Relaxed crystal structures

ThS2 (Fm-3m), relaxed in r2SCAN+rVV10:
{"group": "Fm-3m", "cell": {"a": 6.657}, "sites": [["Th", "4a", 0, 0, 0], ["S", "8c", 0.25, 0.25, 0.25]]}

Th7Se8 (Fm-3m), relaxed in r2SCAN+rVV10:
{"group": "Fm-3m", "cell": {"a": 11.763}, "sites": [["Th", "4b", 0.5, 0.5, 0.5], ["Th", "24d", 0, 0.25, 0.25], ["Se", "8c", 0.25, 0.25, 0.25], ["Se", "24e", 0.2385, 0, 0]]}
